Relaxed surfaces of Si2Pd9Zn9 (P21/c)

Miller indices refer to the conventional cell with roughly a = 42.9 Å, b = 4.0 Å, c = 6.6 Å, beta = 91.0°. A slab's termination, or an adsorbate's site, needn't be the most stable one. Unless it was free, the lattice is the bulk crystal's, which may come from another functional.

A (100) slab (36 Pd, 8 Si and 36 Zn atoms), relaxed in PBEsol:
80
Lattice="4.0414 0 0 0 6.6449 0 0 0 54.3817" pbc="T T F"
Si 0.005 0.284 7.622
Si 4.039 2.558 7.628
Si 2.016 3.606 7.622
Si 2.023 5.881 7.628
Pd 1.011 3.074 9.815
Pd 1.01 6.397 9.815
Zn 3.024 1.411 9.928
Zn 3.038 4.733 9.928
Zn 1.013 1.411 11.911
Pd 3.031 3.072 11.935
Zn 1.007 4.734 11.911
Pd 3.031 6.395 11.935
Zn 3.034 1.41 13.965
Pd 1.01 3.072 13.961
Zn 3.028 4.732 13.965
Pd 1.01 6.394 13.961
Zn 1.01 1.409 15.994
Pd 3.031 3.07 16
Zn 1.01 4.731 15.994
Pd 3.031 6.392 16
Zn 3.031 1.407 18.035
Pd 1.01 3.068 18.032
Zn 3.031 4.729 18.035
Pd 1.01 6.391 18.032
Zn 1.01 1.405 20.066
Pd 3.031 3.067 20.07
Zn 1.011 4.728 20.066
Pd 3.031 6.389 20.07
Zn 3.031 1.404 22.105
Pd 1.01 3.065 22.101
Zn 3.031 4.726 22.105
Pd 1.01 6.387 22.101
Zn 1.01 1.402 24.136
Pd 3.031 3.063 24.138
Zn 1.01 4.725 24.136
Pd 3.031 6.386 24.138
Zn 3.031 1.401 26.175
Pd 1.01 3.062 26.172
Zn 3.031 4.723 26.175
Pd 1.01 6.384 26.172
Zn 1.01 1.399 28.207
Pd 3.031 3.06 28.21
Zn 1.01 4.722 28.207
Pd 3.031 6.383 28.21
Zn 3.031 1.398 30.246
Pd 1.01 3.059 30.243
Zn 3.031 4.72 30.246
Pd 1.01 6.381 30.243
Zn 1.01 1.396 32.277
Pd 3.031 3.057 32.281
Zn 1.01 4.719 32.277
Pd 3.031 6.38 32.281
Zn 3.031 1.394 34.316
Pd 1.01 3.056 34.312
Zn 3.031 4.717 34.316
Pd 1.01 6.378 34.312
Zn 1.01 1.393 36.347
Pd 3.031 3.054 36.35
Zn 1.01 4.715 36.347
Pd 3.031 6.376 36.35
Zn 3.031 1.391 38.388
Pd 1.01 3.052 38.382
Zn 3.031 4.714 38.388
Pd 1.01 6.375 38.382
Zn 1.013 1.39 40.417
Pd 3.031 3.05 40.421
Zn 1.008 4.712 40.417
Pd 3.031 6.373 40.421
Pd 1.01 3.05 42.446
Pd 1.011 6.372 42.446
Zn 3.034 1.388 42.471
Zn 3.028 4.711 42.471
Zn 1.004 1.389 44.454
Zn 1.017 4.711 44.454
Pd 3.03 3.048 44.566
Pd 3.032 6.37 44.566
Si 2.018 0.242 46.753
Si 2.026 2.516 46.76
Si 0.002 3.564 46.753
Si 4.036 5.838 46.76

A (100) slab with Pd27Zn25 beyond the crystal's formula (72 Pd, 10 Si and 70 Zn atoms), relaxed in PBEsol:
152
Lattice="4.0414 0 0 0 6.6449 0 0 0 91.5271" pbc="T T F"
Pd 1.01 0 7.23
Si 3.029 1.425 7.22
Pd 1.007 2.85 7.23
Zn 3.03 4.747 7.205
Zn 1.008 4.747 9.102
Pd 3.028 3.057 9.214
Pd 3.03 6.437 9.214
Zn 1.008 1.424 9.362
Zn 3.029 4.747 11.247
Zn 3.029 1.424 11.293
Pd 1.008 3.14 11.264
Pd 1.008 6.353 11.264
Zn 1.008 1.423 13.272
Pd 3.028 3.092 13.309
Zn 1.008 4.746 13.322
Pd 3.029 6.4 13.309
Zn 3.029 1.423 15.332
Pd 1.008 3.075 15.337
Zn 3.029 4.745 15.346
Pd 1.008 6.415 15.337
Zn 1.008 1.422 17.375
Pd 3.028 3.08 17.373
Zn 1.008 4.744 17.367
Pd 3.028 6.409 17.373
Zn 3.028 1.421 19.408
Pd 1.007 3.084 19.405
Zn 3.028 4.744 19.403
Pd 1.008 6.403 19.405
Zn 1.007 1.42 21.438
Pd 3.028 3.083 21.439
Zn 1.007 4.743 21.44
Pd 3.028 6.403 21.439
Zn 3.028 1.42 23.471
Pd 1.007 3.08 23.472
Zn 3.028 4.742 23.474
Pd 1.007 6.403 23.472
Zn 1.007 1.419 25.506
Pd 3.028 3.079 25.506
Zn 1.006 4.741 25.506
Pd 3.027 6.404 25.506
Zn 3.027 1.419 27.54
Pd 1.007 3.079 27.539
Zn 3.027 4.741 27.539
Pd 1.006 6.402 27.539
Zn 1.006 1.417 29.572
Pd 3.027 3.08 29.573
Zn 1.006 4.74 29.572
Pd 3.027 6.401 29.572
Zn 3.026 1.418 31.607
Pd 1.006 3.078 31.605
Zn 3.027 4.741 31.607
Pd 1.006 6.4 31.605
Zn 1.005 1.417 33.637
Pd 3.028 3.08 33.64
Zn 1.006 4.739 33.638
Pd 3.025 6.403 33.64
Zn 3.027 1.419 35.679
Pd 1.01 3.077 35.668
Zn 3.026 4.741 35.678
Pd 1.001 6.4 35.668
Zn 1.008 1.416 37.697
Pd 3.037 3.083 37.71
Zn 1.004 4.738 37.697
Pd 3.015 6.405 37.71
Pd 1.025 3.068 39.719
Pd 0.986 6.39 39.717
Zn 3.031 1.421 39.77
Zn 3.022 4.742 39.771
Zn 0.988 1.438 41.725
Zn 1.023 4.762 41.725
Pd 3.027 3.109 41.84
Pd 3.025 6.434 41.834
Si 2.027 0.504 43.893
Si 4.035 3.827 43.895
Si 2.011 2.763 44.543
Si 0.01 6.086 44.545
Si 2.03 2.836 46.984
Si 4.032 6.158 46.982
Si 0.006 1.773 47.632
Si 2.014 5.095 47.634
Pd 1.014 2.49 49.687
Pd 1.016 5.811 49.693
Zn 3.018 0.837 49.802
Zn 3.054 4.161 49.802
Zn 1.019 0.858 51.756
Pd 3.016 2.531 51.808
Zn 1.011 4.179 51.758
Pd 3.055 5.854 51.81
Zn 3.038 0.861 53.83
Pd 1.004 2.516 53.817
Zn 3.034 4.183 53.83
Pd 1.026 5.839 53.817
Zn 1.015 0.858 55.849
Zn 1.015 4.18 55.848
Pd 3.031 2.522 55.859
Pd 3.04 5.844 55.859
Zn 3.035 0.86 57.889
Pd 1.014 2.52 57.888
Zn 3.036 4.182 57.89
Pd 1.016 5.841 57.887
Zn 1.014 0.859 59.92
Pd 3.035 2.521 59.923
Zn 1.015 4.181 59.921
Pd 3.036 5.844 59.923
Zn 3.035 0.859 61.955
Pd 1.014 2.519 61.955
Zn 3.035 4.182 61.955
Pd 1.015 5.843 61.955
Zn 1.014 0.858 63.989
Pd 3.035 2.52 63.988
Zn 1.014 4.181 63.987
Pd 3.035 5.843 63.989
Zn 3.035 0.858 66.022
Pd 1.014 2.52 66.021
Zn 3.035 4.181 66.022
Pd 1.014 5.841 66.021
Zn 1.014 0.857 68.053
Pd 3.034 2.519 68.055
Zn 1.014 4.18 68.056
Pd 3.034 5.841 68.055
Zn 3.034 0.857 70.087
Pd 1.014 2.516 70.088
Zn 3.034 4.179 70.089
Pd 1.013 5.842 70.088
Zn 1.013 0.856 72.124
Pd 3.034 2.515 72.122
Zn 1.013 4.178 72.119
Pd 3.034 5.842 72.122
Zn 3.034 0.855 74.16
Pd 1.013 2.519 74.154
Zn 3.034 4.177 74.152
Pd 1.013 5.835 74.154
Zn 1.013 0.854 76.181
Pd 3.033 2.524 76.19
Zn 1.013 4.176 76.195
Pd 3.034 5.829 76.19
Zn 3.033 0.853 78.205
Pd 1.013 2.507 78.218
Pd 1.012 5.844 78.218
Zn 3.033 4.176 78.255
Zn 1.012 4.175 80.235
Zn 1.013 0.853 80.28
Pd 3.034 2.459 80.263
Pd 3.033 5.892 80.263
Zn 3.033 4.175 82.165
Pd 1.013 2.542 82.313
Pd 1.012 5.807 82.313
Zn 3.033 0.852 82.425
Zn 1.012 0.852 84.322
Pd 3.034 2.749 84.297
Si 1.012 4.174 84.307
Pd 3.032 5.6 84.297

A (100) slab with Pd23Zn21 beyond the crystal's formula (68 Pd, 10 Si and 66 Zn atoms), relaxed in PBEsol:
144
Lattice="4.0414 0 0 0 6.6449 0 0 0 87.3916" pbc="T T F"
Zn 1.019 4.794 7.142
Pd 3.04 0.045 7.17
Si 1.019 1.471 7.158
Pd 3.039 2.897 7.17
Zn 3.039 4.793 9.041
Pd 1.018 3.105 9.151
Pd 1.019 6.483 9.152
Zn 3.039 1.471 9.301
Zn 1.018 1.471 11.231
Pd 3.039 3.187 11.203
Zn 1.018 4.793 11.184
Pd 3.039 6.4 11.203
Zn 3.038 1.471 13.209
Pd 1.018 3.14 13.248
Pd 1.018 6.447 13.248
Zn 3.038 4.793 13.259
Zn 1.017 1.471 15.27
Pd 3.038 3.124 15.275
Zn 1.017 4.793 15.285
Pd 3.038 6.464 15.275
Zn 3.037 1.471 17.313
Pd 1.017 3.129 17.311
Zn 3.037 4.794 17.304
Pd 1.017 6.458 17.311
Zn 1.016 1.471 19.346
Pd 3.036 3.135 19.343
Zn 1.016 4.793 19.341
Pd 3.037 6.453 19.343
Zn 3.036 1.471 21.376
Pd 1.015 3.134 21.377
Zn 3.036 4.794 21.379
Pd 1.015 6.454 21.377
Zn 1.014 1.471 23.409
Pd 3.035 3.133 23.411
Zn 1.014 4.794 23.412
Pd 3.035 6.456 23.411
Zn 3.034 1.472 25.445
Pd 1.013 3.132 25.445
Zn 3.034 4.795 25.445
Pd 1.013 6.456 25.445
Zn 1.012 1.472 27.479
Pd 3.033 3.134 27.478
Zn 1.012 4.794 27.477
Pd 3.033 6.457 27.478
Zn 3.032 1.473 29.514
Pd 1.011 3.134 29.511
Zn 3.032 4.796 29.514
Pd 1.011 6.455 29.51
Zn 1.01 1.473 31.544
Pd 3.032 3.136 31.547
Zn 1.011 4.795 31.545
Pd 3.03 6.458 31.547
Zn 3.03 1.475 33.587
Pd 1.013 3.133 33.575
Zn 3.03 4.798 33.587
Pd 1.005 6.456 33.575
Zn 1.01 1.472 35.607
Pd 3.04 3.139 35.619
Zn 1.006 4.795 35.607
Pd 3.017 6.462 35.619
Pd 1.028 3.125 37.63
Pd 0.986 6.447 37.629
Zn 3.032 1.477 37.679
Zn 3.023 4.799 37.679
Zn 0.99 1.495 39.647
Zn 1.023 4.819 39.648
Pd 3.033 3.166 39.742
Pd 3.022 6.49 39.738
Si 2.025 0.507 41.815
Si 4.039 3.829 41.815
Si 2.014 2.766 42.477
Si 0.008 6.088 42.478
Si 2.028 2.834 44.915
Si 4.033 6.156 44.914
Si 0.003 1.77 45.577
Si 2.017 5.092 45.577
Pd 1.009 2.433 47.649
Zn 3.019 0.781 47.744
Zn 3.051 4.104 47.745
Pd 1.02 5.754 47.654
Zn 1.018 0.801 49.712
Zn 1.009 4.122 49.713
Pd 3.013 2.474 49.761
Pd 3.056 5.798 49.763
Zn 3.035 0.805 51.785
Pd 1.001 2.46 51.772
Zn 3.031 4.127 51.784
Pd 1.024 5.782 51.773
Zn 1.012 0.802 53.804
Pd 3.028 2.466 53.816
Zn 1.011 4.124 53.805
Pd 3.036 5.788 53.816
Zn 3.031 0.804 55.847
Pd 1.009 2.463 55.845
Zn 3.032 4.127 55.848
Pd 1.012 5.786 55.845
Zn 1.009 0.803 57.878
Pd 3.03 2.465 57.881
Zn 1.01 4.126 57.877
Pd 3.03 5.789 57.881
Zn 3.029 0.805 59.915
Pd 1.009 2.465 59.913
Zn 3.029 4.127 59.913
Pd 1.009 5.787 59.913
Zn 1.008 0.805 61.947
Pd 3.028 2.467 61.947
Zn 1.008 4.127 61.947
Pd 3.029 5.788 61.947
Zn 3.027 0.805 63.98
Pd 1.006 2.466 63.981
Zn 3.027 4.128 63.982
Pd 1.007 5.788 63.981
Zn 1.006 0.805 66.013
Pd 3.026 2.465 66.014
Zn 1.006 4.128 66.015
Pd 3.026 5.791 66.014
Pd 1.005 2.464 68.048
Zn 3.026 4.128 68.045
Pd 1.005 5.791 68.048
Zn 3.026 0.806 68.051
Zn 1.004 0.806 70.087
Pd 3.025 2.471 70.081
Zn 1.004 4.128 70.078
Pd 3.025 5.786 70.081
Zn 3.024 0.806 72.107
Pd 1.003 2.476 72.117
Zn 3.024 4.129 72.122
Pd 1.004 5.781 72.117
Zn 1.003 0.806 74.133
Pd 3.024 2.46 74.144
Pd 3.024 5.797 74.144
Zn 1.003 4.128 74.182
Zn 3.023 0.806 76.207
Pd 1.002 2.412 76.189
Zn 3.023 4.128 76.161
Pd 1.002 5.844 76.189
Zn 1.002 4.128 78.09
Pd 3.023 2.495 78.24
Pd 3.022 5.761 78.24
Zn 1.002 0.806 78.35
Pd 1.002 2.702 80.221
Si 3.022 4.129 80.234
Pd 1.001 5.554 80.221
Zn 3.022 0.806 80.25
